Relaxed structures: P4/mbm Ta3B2(110) on Fm-3m Cu(111)

3 cells of Ta3B2(110) on 16 of Cu(111), with [1-10] along [1-21]; the film is strained by +2.6% and +0.2% in the plane and −0.6% along its normal. The learned potential PET-MAD placed the film on the substrate, for up to three pairs of terminations. DFT then relaxed up to 6 Å on each side of the interface, with the rest of the substrate held and the rest of the film rigid, and the same atoms of each slab alone.

The interface (36 B, 96 Cu and 54 Ta atoms), relaxed in r2SCAN+rVV10:
186
Lattice="0 8.7432 0 -10.0957 0 0 0 0 38.4" pbc="T T F"
Cu -8.833 0.724 7.175
Cu -6.309 0.724 7.175
Cu -3.785 0.724 7.175
Cu -1.261 0.724 7.175
Cu -7.571 2.909 7.175
Cu -5.047 2.909 7.175
Cu -2.523 2.909 7.175
Cu 0.001 2.909 7.175
Cu -8.833 5.095 7.175
Cu -6.309 5.095 7.175
Cu -3.785 5.095 7.175
Cu -1.261 5.095 7.175
Cu -7.571 7.281 7.175
Cu -5.047 7.281 7.175
Cu -2.523 7.281 7.175
Cu 0.001 7.281 7.175
Cu -7.572 1.452 9.202
Cu -5.048 1.452 9.202
Cu -2.524 1.452 9.202
Cu 0 1.452 9.202
Cu -8.834 3.638 9.202
Cu -6.31 3.638 9.202
Cu -3.786 3.638 9.202
Cu -1.262 3.638 9.202
Cu -7.572 5.824 9.202
Cu -5.048 5.824 9.202
Cu -2.524 5.824 9.202
Cu 0 5.824 9.202
Cu -8.834 8.009 9.202
Cu -6.31 8.009 9.202
Cu -3.786 8.009 9.202
Cu -1.262 8.009 9.202
Cu -10.091 0.002 11.235
Cu -7.567 0.002 11.235
Cu -5.043 0.002 11.235
Cu -2.519 0.002 11.235
Cu -8.829 2.188 11.235
Cu -6.305 2.188 11.235
Cu -3.781 2.188 11.235
Cu -1.257 2.188 11.235
Cu -10.091 4.374 11.235
Cu -7.567 4.374 11.235
Cu -5.043 4.374 11.235
Cu -2.519 4.374 11.235
Cu -8.829 6.559 11.235
Cu -6.305 6.559 11.235
Cu -3.781 6.559 11.235
Cu -1.257 6.559 11.235
Cu -5.055 7.268 13.249
Cu -8.83 0.726 13.266
Cu -6.309 0.734 13.266
Cu -3.781 0.737 13.266
Cu -1.254 0.733 13.265
Cu -10.091 2.938 13.283
Cu -7.568 2.939 13.288
Cu -5.038 2.942 13.33
Cu -2.525 2.942 13.324
Cu -8.83 5.127 13.309
Cu -6.316 5.111 13.309
Cu -3.779 5.101 13.32
Cu -1.249 5.116 13.309
Cu -10.08 7.285 13.287
Cu -7.581 7.283 13.282
Cu -2.504 7.27 13.254
Cu -3.782 7.926 15.214
Cu -5.051 1.415 15.302
Cu -2.51 1.425 15.295
Cu -10.078 1.479 15.277
Cu -7.587 1.474 15.277
Cu -8.834 3.727 15.335
Cu -6.314 7.973 15.27
Cu -1.247 7.987 15.287
Cu -6.328 3.691 15.397
Cu -1.234 3.702 15.376
Cu -5.06 5.795 15.361
Cu -2.499 5.806 15.382
Cu -10.079 5.892 15.441
Cu -7.586 5.879 15.436
Cu -8.831 8.027 15.354
Cu -3.779 3.65 15.502
Cu -2.588 8.509 17.241
Cu -7.477 0.012 17.301
Cu -0.068 0.048 17.324
Cu -6.347 2.16 17.283
Cu -1.224 2.207 17.275
Cu -8.838 2.352 17.315
Cu -4.991 8.46 17.253
Cu -3.777 1.968 17.367
Cu -3.797 6.202 17.434
Cu -10.04 4.549 17.528
Cu -7.639 4.506 17.54
Cu -6.213 6.417 17.522
Cu -1.363 6.487 17.565
Cu -5.123 4.184 17.733
Cu -2.423 4.237 17.703
Cu -8.81 6.71 17.693
Ta -8.756 0.928 19.422
Ta -5.399 0.976 19.416
Ta -2.019 0.966 19.413
Ta -7.085 3.155 19.692
Ta -3.705 3.172 19.737
Ta -0.337 3.15 19.684
Ta -7.069 7.5 19.707
Ta -3.707 7.518 19.666
Ta -0.347 7.497 19.72
Ta -8.757 5.333 20.484
Ta -5.391 5.333 20.489
Ta -2.024 5.333 20.489
B -7.076 0.957 21.085
B -3.708 0.962 21.079
B -0.341 0.956 21.084
B -7.074 4.373 21.924
B -3.708 4.38 21.93
B -0.343 4.372 21.923
B -7.074 6.288 21.926
B -3.708 6.294 21.921
B -0.343 6.286 21.928
Ta -8.758 2.516 21.98
Ta -5.394 2.52 21.985
Ta -2.022 2.518 21.984
Ta -8.756 8.139 21.988
Ta -5.387 8.146 21.978
Ta -2.03 8.145 21.98
B -7.074 0.958 22.927
B -3.709 0.96 22.925
B -0.343 0.957 22.927
Ta -8.757 5.331 23.504
Ta -5.391 5.331 23.504
Ta -2.026 5.331 23.504
Ta -7.075 3.155 24.133
Ta -3.708 3.155 24.134
Ta -0.342 3.155 24.132
Ta -7.071 7.506 24.134
Ta -3.709 7.507 24.131
Ta -0.345 7.506 24.134
Ta -8.756 0.959 24.764
Ta -5.391 0.959 24.764
Ta -2.026 0.959 24.764
B -7.074 5.331 25.361
B -3.708 5.331 25.361
B -0.343 5.331 25.361
B -7.074 0.013 26.301
B -3.708 0.013 26.301
B -0.343 0.013 26.301
B -7.074 1.906 26.301
B -3.709 1.906 26.301
B -0.343 1.906 26.301
Ta -8.756 3.782 26.301
Ta -5.391 3.782 26.301
Ta -2.026 3.782 26.301
Ta -8.756 6.88 26.302
Ta -5.391 6.88 26.302
Ta -2.026 6.88 26.302
B -7.075 5.331 27.227
B -3.709 5.331 27.227
B -0.344 5.331 27.227
Ta -8.756 0.96 27.826
Ta -5.391 0.96 27.826
Ta -2.026 0.96 27.826
Ta -7.073 3.131 28.482
Ta -3.708 3.131 28.482
Ta -0.343 3.131 28.482
Ta -7.073 7.531 28.481
Ta -3.708 7.531 28.481
Ta -0.342 7.531 28.481
Ta -8.756 5.33 29.155
Ta -5.391 5.33 29.155
Ta -2.026 5.33 29.155
B -7.075 0.958 29.577
B -3.71 0.958 29.577
B -0.344 0.958 29.577
B -7.074 4.417 30.47
B -3.709 4.417 30.47
B -0.344 4.417 30.47
B -7.075 6.248 30.469
B -3.709 6.248 30.469
B -0.344 6.248 30.469
Ta -8.758 2.456 30.661
Ta -5.393 2.456 30.661
Ta -2.027 2.456 30.661
Ta -8.755 8.203 30.659
Ta -5.39 8.203 30.659
Ta -2.025 8.203 30.659
B -7.07 0.959 31.297
B -3.705 0.959 31.297
B -0.34 0.959 31.297

The strained slab of P4/mbm Ta3B2(110) alone (36 B and 54 Ta atoms), relaxed in r2SCAN+rVV10:
90
Lattice="0 8.7432 0 -10.0957 0 0 0 0 25.6" pbc="T T F"
Ta -8.757 0.957 6.859
Ta -5.391 0.957 6.859
Ta -2.026 0.957 6.859
Ta -7.074 3.111 7.194
Ta -3.709 3.111 7.194
Ta -0.344 3.111 7.194
Ta -7.074 7.545 7.194
Ta -3.709 7.545 7.194
Ta -0.343 7.545 7.194
Ta -8.757 5.328 8.002
Ta -5.391 5.328 8.002
Ta -2.026 5.328 8.002
B -7.074 0.957 8.528
B -3.709 0.957 8.528
B -0.344 0.957 8.528
Ta -8.757 2.514 9.445
Ta -5.391 2.514 9.445
Ta -2.026 2.514 9.445
B -7.074 4.36 9.409
B -3.709 4.36 9.409
B -0.344 4.36 9.409
B -7.074 6.296 9.409
B -3.709 6.296 9.409
B -0.344 6.296 9.409
Ta -8.757 8.142 9.445
Ta -5.391 8.142 9.445
Ta -2.026 8.142 9.445
B -7.074 0.957 10.398
B -3.709 0.957 10.398
B -0.344 0.957 10.398
Ta -8.757 5.328 10.979
Ta -5.391 5.328 10.979
Ta -2.026 5.328 10.979
Ta -7.074 3.15 11.608
Ta -3.709 3.15 11.608
Ta -0.344 3.15 11.608
Ta -7.074 7.506 11.608
Ta -3.709 7.506 11.608
Ta -0.344 7.506 11.608
Ta -8.757 0.956 12.237
Ta -5.391 0.956 12.237
Ta -2.026 0.956 12.237
B -7.074 5.328 12.833
B -3.709 5.328 12.833
B -0.344 5.328 12.833
B -7.074 0.01 13.774
B -3.709 0.01 13.774
B -0.344 0.01 13.774
B -7.074 1.903 13.774
B -3.709 1.903 13.774
B -0.344 1.903 13.774
Ta -8.757 3.779 13.774
Ta -5.392 3.779 13.774
Ta -2.026 3.779 13.774
Ta -8.757 6.877 13.774
Ta -5.391 6.877 13.774
Ta -2.026 6.877 13.774
B -7.075 5.328 14.7
B -3.71 5.328 14.7
B -0.345 5.328 14.7
Ta -8.757 0.957 15.298
Ta -5.391 0.957 15.298
Ta -2.026 0.957 15.298
Ta -7.074 3.128 15.954
Ta -3.708 3.128 15.954
Ta -0.343 3.128 15.954
Ta -7.073 7.528 15.954
Ta -3.708 7.528 15.954
Ta -0.343 7.528 15.954
Ta -8.757 5.328 16.628
Ta -5.392 5.328 16.628
Ta -2.026 5.328 16.628
B -7.075 0.955 17.05
B -3.71 0.955 17.05
B -0.345 0.955 17.05
B -7.075 4.414 17.943
B -3.709 4.414 17.943
B -0.344 4.414 17.943
B -7.075 6.245 17.942
B -3.71 6.245 17.942
B -0.345 6.245 17.942
Ta -8.758 2.453 18.133
Ta -5.393 2.453 18.133
Ta -2.028 2.453 18.133
Ta -8.756 8.2 18.132
Ta -5.39 8.2 18.132
Ta -2.025 8.2 18.132
B -7.071 0.956 18.77
B -3.706 0.956 18.77
B -0.34 0.956 18.77

The interface (36 B, 96 Cu and 54 Ta atoms), relaxed in r2SCAN+rVV10:
186
Lattice="0 8.7432 0 -10.0957 0 0 0 0 38.4" pbc="T T F"
Cu -8.833 0.724 7.379
Cu -6.309 0.724 7.379
Cu -3.785 0.724 7.379
Cu -1.261 0.724 7.379
Cu -7.571 2.909 7.379
Cu -5.047 2.909 7.379
Cu -2.523 2.909 7.379
Cu 0.001 2.909 7.379
Cu -8.833 5.095 7.379
Cu -6.309 5.095 7.379
Cu -3.785 5.095 7.379
Cu -1.261 5.095 7.379
Cu -7.571 7.281 7.379
Cu -5.047 7.281 7.379
Cu -2.523 7.281 7.379
Cu 0.001 7.281 7.379
Cu -7.572 1.452 9.407
Cu -5.048 1.452 9.407
Cu -2.524 1.452 9.407
Cu 0 1.452 9.407
Cu -8.834 3.638 9.407
Cu -6.31 3.638 9.407
Cu -3.786 3.638 9.407
Cu -1.262 3.638 9.407
Cu -7.572 5.824 9.407
Cu -5.048 5.824 9.407
Cu -2.524 5.824 9.407
Cu 0 5.824 9.407
Cu -8.834 8.009 9.407
Cu -6.31 8.009 9.407
Cu -3.786 8.009 9.407
Cu -1.262 8.009 9.407
Cu -10.091 0.002 11.439
Cu -7.567 0.002 11.439
Cu -5.043 0.002 11.439
Cu -2.519 0.002 11.439
Cu -8.829 2.188 11.439
Cu -6.305 2.188 11.439
Cu -3.781 2.188 11.439
Cu -1.257 2.188 11.439
Cu -10.091 4.374 11.439
Cu -7.567 4.374 11.439
Cu -5.043 4.374 11.439
Cu -2.519 4.374 11.439
Cu -8.829 6.559 11.439
Cu -6.305 6.559 11.439
Cu -3.781 6.559 11.439
Cu -1.257 6.559 11.439
Cu -1.253 0.732 13.438
Cu -10.073 2.914 13.424
Cu -2.533 2.916 13.419
Cu -1.254 5.153 13.43
Cu -8.787 0.71 13.489
Cu -3.821 0.712 13.481
Cu -7.551 2.9 13.47
Cu -5.058 2.902 13.469
Cu -8.809 5.124 13.495
Cu -6.304 5.113 13.546
Cu -3.798 5.126 13.486
Cu -10.07 7.332 13.523
Cu -2.534 7.335 13.517
Cu -6.305 0.704 13.57
Cu -7.548 7.293 13.622
Cu -5.061 7.295 13.612
Cu -1.257 3.66 15.344
Cu -10.049 1.408 15.406
Cu -2.554 1.411 15.392
Cu -3.78 3.598 15.442
Cu -8.825 3.591 15.452
Cu -6.305 3.57 15.523
Cu -10.084 5.871 15.478
Cu -2.521 5.875 15.464
Cu -7.557 1.421 15.624
Cu -5.047 1.423 15.609
Cu -1.253 8.089 15.602
Cu -7.565 5.798 15.688
Cu -5.039 5.804 15.671
Cu -3.793 8.037 15.73
Cu -8.81 8.031 15.756
Cu -6.301 8.021 15.934
Cu -1.259 2.125 17.216
Cu -2.471 4.378 17.362
Cu -0.046 4.356 17.364
Cu -3.629 2.054 17.52
Cu -4.986 4.107 17.53
Cu -1.259 6.609 17.486
Cu -8.978 2.032 17.55
Cu -7.618 4.088 17.551
Cu -6.285 1.77 17.747
Cu -8.95 6.473 17.699
Cu -3.656 6.497 17.672
Cu -6.287 6.352 17.844
Cu -2.454 8.729 17.9
Cu -0.051 8.708 17.935
Cu -7.751 8.442 18.563
Cu -4.816 8.456 18.559
B -9.507 3.717 19.096
B -3.008 3.703 19.105
B -6.272 3.79 19.105
Ta -1.216 5.253 19.731
B -9.57 7.285 19.741
B -2.959 7.285 19.73
Ta -1.206 2.249 19.752
Ta -4.589 5.336 19.849
B -6.268 7.282 19.846
B -9.558 0.356 19.89
B -6.273 0.385 19.918
B -2.97 0.351 19.887
Ta -7.894 2.275 19.878
Ta -4.641 2.273 19.873
Ta -7.934 5.346 19.862
B -9.62 3.794 20.812
B -6.264 3.824 20.848
B -2.906 3.789 20.815
Ta -1.216 8.164 21.194
Ta -7.937 8.181 21.348
Ta -4.594 8.18 21.343
Ta -9.645 5.991 21.926
Ta -2.884 5.991 21.92
Ta -9.636 1.621 21.961
Ta -6.264 1.632 22.009
Ta -2.892 1.619 21.956
Ta -6.262 5.997 21.984
Ta -7.953 3.816 22.615
Ta -4.574 3.814 22.613
Ta -1.216 3.803 22.579
B -9.634 8.176 23.169
B -6.264 8.182 23.2
B -2.895 8.175 23.167
Ta -7.955 0.976 24.137
Ta -4.573 0.976 24.135
Ta -1.216 0.971 24.119
B -9.634 2.86 24.129
B -6.263 2.866 24.146
B -2.894 2.859 24.128
B -9.635 4.763 24.123
B -6.264 4.762 24.141
B -2.893 4.763 24.121
Ta -7.955 6.638 24.129
Ta -4.572 6.638 24.127
Ta -1.217 6.641 24.111
B -9.629 8.179 25.066
B -6.264 8.179 25.066
B -2.899 8.179 25.066
Ta -7.947 3.807 25.662
Ta -4.581 3.807 25.662
Ta -1.216 3.807 25.662
Ta -9.629 1.62 26.296
Ta -6.263 1.62 26.296
Ta -2.898 1.62 26.296
Ta -9.629 5.995 26.293
Ta -6.264 5.995 26.293
Ta -2.899 5.995 26.293
Ta -7.947 8.179 26.904
Ta -4.582 8.179 26.904
Ta -1.217 8.179 26.904
B -9.631 3.807 27.514
B -6.265 3.807 27.514
B -2.9 3.807 27.514
B -9.63 0.397 28.475
B -6.265 0.397 28.475
B -2.9 0.397 28.475
Ta -7.947 2.254 28.464
Ta -4.581 2.254 28.464
Ta -1.216 2.254 28.464
Ta -7.947 5.362 28.462
Ta -4.582 5.362 28.462
Ta -1.216 5.362 28.462
B -9.631 7.216 28.475
B -6.266 7.216 28.475
B -2.901 7.216 28.475
B -9.631 3.808 29.391
B -6.266 3.808 29.391
B -2.901 3.808 29.391
Ta -7.948 8.18 29.881
Ta -4.583 8.18 29.881
Ta -1.217 8.18 29.881
Ta -9.63 1.626 30.704
Ta -6.265 1.626 30.704
Ta -2.9 1.626 30.704
Ta -9.63 5.996 30.703
Ta -6.265 5.996 30.703
Ta -2.9 5.996 30.703
Ta -7.947 3.812 31.069
Ta -4.582 3.812 31.069
Ta -1.217 3.812 31.069

The strained slab of P4/mbm Ta3B2(110) alone (36 B and 54 Ta atoms), relaxed in r2SCAN+rVV10:
90
Lattice="0 8.7432 0 -10.0957 0 0 0 0 25.6" pbc="T T F"
B -9.622 3.818 6.813
B -6.257 3.818 6.813
B -2.891 3.818 6.813
Ta -7.939 2.345 7.497
Ta -4.574 2.345 7.497
Ta -1.209 2.345 7.497
Ta -7.94 5.292 7.497
Ta -4.574 5.292 7.497
Ta -1.209 5.292 7.497
B -9.622 0.32 7.668
B -6.257 0.32 7.668
B -2.892 0.32 7.668
B -9.622 7.317 7.668
B -6.257 7.317 7.668
B -2.892 7.317 7.668
B -9.622 3.818 8.559
B -6.257 3.818 8.559
B -2.892 3.818 8.559
Ta -7.939 8.19 8.974
Ta -4.574 8.19 8.974
Ta -1.209 8.19 8.974
Ta -9.622 1.646 9.641
Ta -6.257 1.646 9.641
Ta -2.891 1.646 9.641
Ta -9.622 5.99 9.64
Ta -6.257 5.99 9.64
Ta -2.892 5.99 9.64
Ta -7.939 3.818 10.306
Ta -4.574 3.818 10.306
Ta -1.209 3.818 10.306
B -9.622 8.19 10.906
B -6.257 8.19 10.906
B -2.892 8.19 10.906
Ta -7.939 0.989 11.817
Ta -4.574 0.989 11.817
Ta -1.209 0.989 11.817
B -9.622 2.862 11.828
B -6.257 2.862 11.828
B -2.892 2.862 11.828
B -9.622 4.774 11.827
B -6.257 4.774 11.827
B -2.892 4.774 11.827
Ta -7.939 6.648 11.816
Ta -4.574 6.648 11.816
Ta -1.209 6.648 11.816
B -9.622 8.19 12.764
B -6.257 8.19 12.764
B -2.892 8.19 12.764
Ta -7.939 3.818 13.36
Ta -4.574 3.818 13.36
Ta -1.209 3.818 13.36
Ta -9.621 1.631 13.993
Ta -6.256 1.631 13.993
Ta -2.891 1.631 13.993
Ta -9.622 6.006 13.991
Ta -6.257 6.006 13.991
Ta -2.892 6.006 13.991
Ta -7.94 8.19 14.602
Ta -4.575 8.19 14.602
Ta -1.21 8.19 14.602
B -9.623 3.818 15.211
B -6.258 3.818 15.211
B -2.893 3.818 15.211
B -9.623 0.407 16.172
B -6.258 0.407 16.172
B -2.893 0.407 16.172
Ta -7.939 2.265 16.162
Ta -4.574 2.265 16.162
Ta -1.209 2.265 16.162
Ta -7.94 5.373 16.16
Ta -4.574 5.373 16.16
Ta -1.209 5.373 16.16
B -9.624 7.227 16.173
B -6.259 7.227 16.173
B -2.893 7.227 16.173
B -9.624 3.819 17.088
B -6.259 3.819 17.088
B -2.893 3.819 17.088
Ta -7.941 8.191 17.579
Ta -4.575 8.191 17.579
Ta -1.21 8.191 17.579
Ta -9.623 1.637 18.402
Ta -6.258 1.637 18.402
Ta -2.893 1.637 18.402
Ta -9.623 6.007 18.401
Ta -6.258 6.007 18.401
Ta -2.893 6.007 18.401
Ta -7.94 3.823 18.767
Ta -4.575 3.823 18.767
Ta -1.21 3.823 18.767

The interface (36 B, 96 Cu and 54 Ta atoms), relaxed in r2SCAN+rVV10:
186
Lattice="0 8.7432 0 -10.0957 0 0 0 0 38.4" pbc="T T F"
Cu -8.833 0.724 6.907
Cu -6.309 0.724 6.907
Cu -3.785 0.724 6.907
Cu -1.261 0.724 6.907
Cu -7.571 2.909 6.907
Cu -5.047 2.909 6.907
Cu -2.523 2.909 6.907
Cu 0.001 2.909 6.907
Cu -8.833 5.095 6.907
Cu -6.309 5.095 6.907
Cu -3.785 5.095 6.907
Cu -1.261 5.095 6.907
Cu -7.571 7.281 6.907
Cu -5.047 7.281 6.907
Cu -2.523 7.281 6.907
Cu 0.001 7.281 6.907
Cu -7.572 1.452 8.934
Cu -5.048 1.452 8.934
Cu -2.524 1.452 8.934
Cu 0 1.452 8.934
Cu -8.834 3.638 8.934
Cu -6.31 3.638 8.934
Cu -3.786 3.638 8.934
Cu -1.262 3.638 8.934
Cu -7.572 5.824 8.934
Cu -5.048 5.824 8.934
Cu -2.524 5.824 8.934
Cu 0 5.824 8.934
Cu -8.834 8.009 8.934
Cu -6.31 8.009 8.934
Cu -3.786 8.009 8.934
Cu -1.262 8.009 8.934
Cu -10.091 0.002 10.967
Cu -7.567 0.002 10.967
Cu -5.043 0.002 10.967
Cu -2.519 0.002 10.967
Cu -8.829 2.188 10.967
Cu -6.305 2.188 10.967
Cu -3.781 2.188 10.967
Cu -1.257 2.188 10.967
Cu -10.091 4.374 10.967
Cu -7.567 4.374 10.967
Cu -5.043 4.374 10.967
Cu -2.519 4.374 10.967
Cu -8.829 6.559 10.967
Cu -6.305 6.559 10.967
Cu -3.781 6.559 10.967
Cu -1.257 6.559 10.967
Cu -8.834 0.748 13.016
Cu -6.301 0.748 13.016
Cu -3.747 0.718 12.985
Cu -1.292 0.718 12.985
Cu -10.078 2.921 13
Cu -5.056 2.921 13
Cu -2.519 2.888 13.025
Cu -7.567 2.96 12.995
Cu -8.82 5.152 13.036
Cu -6.314 5.152 13.036
Cu -2.519 7.228 12.967
Cu -10.081 7.296 13.005
Cu -5.054 7.296 13.006
Cu -3.781 5.097 13.079
Cu -1.258 5.097 13.079
Cu -7.567 7.329 13.057
Cu -4.874 1.385 14.975
Cu -0.166 1.384 14.975
Cu -7.568 1.551 15
Cu -3.815 3.548 15.039
Cu -1.224 3.548 15.039
Cu -8.837 3.75 15.032
Cu -6.299 3.75 15.032
Cu -3.697 7.923 14.951
Cu -1.343 7.923 14.951
Cu -5.033 5.887 15.118
Cu -0.006 5.886 15.118
Cu -8.885 8.047 15.102
Cu -6.251 8.047 15.102
Cu -7.568 5.931 15.193
Cu -2.519 5.684 15.319
Cu -2.52 1.232 16.189
Cu -9.128 2.259 16.843
Cu -6.009 2.258 16.843
Cu -7.569 0.091 16.96
Cu -2.521 3.62 16.997
Cu -4.564 8.681 16.961
Cu -0.476 8.681 16.961
Cu -4.731 4.603 17.137
Cu -0.311 4.605 17.137
Cu -7.568 4.387 17.162
Cu -8.875 6.609 17.318
Cu -6.262 6.61 17.317
Cu -2.521 8.709 18.512
Ta -4.132 2.22 18.579
Ta -0.91 2.22 18.579
Cu -9.154 0.023 18.742
Cu -5.984 0.023 18.742
Ta -7.569 2.205 18.781
Cu -4.212 6.719 18.778
Cu -0.83 6.719 18.778
Ta -9.203 4.457 19.418
Ta -5.934 4.457 19.418
Ta -2.521 4.496 19.398
B -4.206 0.077 19.965
B -0.836 0.077 19.965
B -7.569 0.127 20.112
Ta -2.521 1.618 20.824
B -4.2 3.483 20.771
B -0.842 3.483 20.771
Ta -2.521 7.243 20.843
Ta -9.28 1.643 20.888
Ta -5.857 1.643 20.888
B -7.569 3.473 20.868
B -7.569 5.342 20.905
B -4.212 5.365 20.854
B -0.83 5.365 20.854
Ta -9.217 7.224 20.87
Ta -5.921 7.225 20.87
B -4.204 0.013 21.792
B -0.838 0.013 21.793
B -7.569 0.032 21.866
Ta -9.255 4.404 22.416
Ta -5.882 4.405 22.416
Ta -2.521 4.412 22.389
Ta -7.569 2.232 23.035
Ta -4.192 2.229 23.012
Ta -0.85 2.229 23.012
Ta -7.569 6.591 23.022
Ta -4.205 6.597 23.001
Ta -0.837 6.597 23.001
Ta -2.521 0.039 23.647
Ta -9.254 0.043 23.656
Ta -5.883 0.043 23.656
B -4.2 4.419 24.247
B -0.842 4.419 24.247
B -7.569 4.418 24.252
B -7.569 0.988 25.184
B -4.204 0.988 25.184
B -0.838 0.988 25.184
Ta -9.252 2.864 25.184
Ta -5.886 2.864 25.184
Ta -2.521 2.864 25.184
Ta -9.251 5.963 25.184
Ta -5.886 5.963 25.184
Ta -2.521 5.963 25.184
B -7.569 7.838 25.184
B -4.204 7.838 25.184
B -0.838 7.838 25.184
B -7.569 4.413 26.125
B -4.204 4.413 26.125
B -0.838 4.413 26.125
Ta -9.252 0.031 26.71
Ta -5.887 0.031 26.71
Ta -2.522 0.031 26.71
Ta -7.569 2.233 27.324
Ta -4.204 2.233 27.324
Ta -0.839 2.233 27.324
Ta -7.568 6.601 27.401
Ta -4.203 6.601 27.401
Ta -0.837 6.601 27.401
Ta -9.252 4.41 27.975
Ta -5.887 4.41 27.975
Ta -2.522 4.41 27.975
B -7.57 0.018 28.508
B -4.205 0.018 28.508
B -0.84 0.018 28.508
Ta -9.25 1.625 29.467
Ta -5.885 1.625 29.467
Ta -2.52 1.625 29.467
B -7.571 3.452 29.507
B -4.206 3.452 29.507
B -0.841 3.452 29.507
B -7.57 5.348 29.504
B -4.205 5.348 29.504
B -0.84 5.348 29.504
Ta -9.25 7.331 29.582
Ta -5.885 7.331 29.582
Ta -2.52 7.331 29.582
B -7.568 0.147 30.261
B -4.203 0.147 30.261
B -0.838 0.147 30.261
Ta -9.255 4.329 30.891
Ta -5.889 4.329 30.891
Ta -2.524 4.329 30.891
Ta -7.571 2.188 31.562
Ta -4.206 2.188 31.562
Ta -0.841 2.188 31.562

The strained slab of P4/mbm Ta3B2(110) alone (36 B and 54 Ta atoms), relaxed in r2SCAN+rVV10:
90
Lattice="0 8.7432 0 -10.0957 0 0 0 0 25.92" pbc="T T F"
Ta -7.569 2.265 6.535
Ta -4.204 2.265 6.535
Ta -0.838 2.265 6.535
Ta -9.251 4.305 7.216
Ta -5.886 4.305 7.216
Ta -2.521 4.305 7.215
B -7.569 0.159 7.91
B -4.203 0.159 7.91
B -0.838 0.159 7.91
B -7.569 3.463 8.624
B -4.204 3.463 8.624
B -0.838 3.463 8.624
B -7.568 5.343 8.583
B -4.203 5.343 8.583
B -0.838 5.343 8.583
Ta -9.251 7.351 8.581
Ta -5.886 7.351 8.581
Ta -2.521 7.351 8.581
Ta -9.251 1.631 8.662
Ta -5.886 1.631 8.662
Ta -2.521 1.631 8.662
B -7.569 0.061 9.663
B -4.203 0.061 9.663
B -0.838 0.061 9.663
Ta -9.251 4.426 10.175
Ta -5.886 4.426 10.175
Ta -2.521 4.426 10.174
Ta -7.569 6.607 10.738
Ta -4.203 6.607 10.738
Ta -0.838 6.607 10.738
Ta -7.569 2.245 10.813
Ta -4.203 2.245 10.813
Ta -0.838 2.245 10.813
Ta -9.251 0.04 11.444
Ta -5.886 0.04 11.444
Ta -2.521 0.04 11.444
B -7.569 4.437 12.021
B -4.203 4.437 12.021
B -0.838 4.437 12.021
B -7.569 0.996 12.959
B -4.204 0.996 12.959
B -0.838 0.996 12.959
Ta -9.251 2.872 12.959
Ta -5.886 2.872 12.959
Ta -2.521 2.872 12.959
Ta -9.251 5.971 12.959
Ta -5.886 5.971 12.959
Ta -2.521 5.971 12.959
B -7.569 7.846 12.959
B -4.203 7.846 12.959
B -0.838 7.846 12.959
B -7.569 4.421 13.9
B -4.204 4.421 13.9
B -0.838 4.421 13.9
Ta -9.252 0.039 14.484
Ta -5.886 0.039 14.484
Ta -2.521 0.039 14.484
Ta -7.569 2.241 15.098
Ta -4.204 2.241 15.098
Ta -0.838 2.241 15.098
Ta -7.568 6.609 15.175
Ta -4.202 6.609 15.175
Ta -0.837 6.609 15.175
Ta -9.252 4.418 15.749
Ta -5.887 4.418 15.749
Ta -2.521 4.418 15.749
B -7.57 0.026 16.283
B -4.205 0.026 16.283
B -0.839 0.026 16.283
Ta -9.25 1.633 17.242
Ta -5.885 1.633 17.242
Ta -2.519 1.633 17.242
B -7.571 3.46 17.281
B -4.206 3.46 17.281
B -0.841 3.46 17.281
B -7.57 5.356 17.279
B -4.205 5.356 17.279
B -0.839 5.356 17.279
Ta -9.25 7.339 17.357
Ta -5.885 7.339 17.357
Ta -2.519 7.339 17.357
B -7.568 0.155 18.036
B -4.203 0.155 18.036
B -0.838 0.155 18.036
Ta -9.254 4.337 18.666
Ta -5.889 4.337 18.666
Ta -2.524 4.337 18.666
Ta -7.571 2.196 19.336
Ta -4.206 2.196 19.336
Ta -0.841 2.196 19.336
